Relaxed structures from a DFT study of gaseous SeCl; name: selenium monochloride

They can include metastable forms and fragments. An ion may have rearranged or come apart. Learned potentials proposed many of the starting structures.

The neutral form of SeCl (1 Cl and 1 Se atoms, doublet), relaxed in ωB97X-D3(BJ):
2
pbc="F F F"
Se 0.005 0.965 -0.435
Cl -0.005 -0.965 0.435

The cation of SeCl (1 Cl and 1 Se atoms, charge +1, triplet), relaxed in ωB97X-D3(BJ):
2
pbc="F F F"
Se 0.003 0.902 -0.451
Cl -0.003 -0.902 0.451

The anion of SeCl (1 Cl and 1 Se atoms, charge -1, singlet), relaxed in ωB97X-D3(BJ):
2
pbc="F F F"
Se 0.008 1.023 -0.456
Cl -0.008 -1.023 0.456
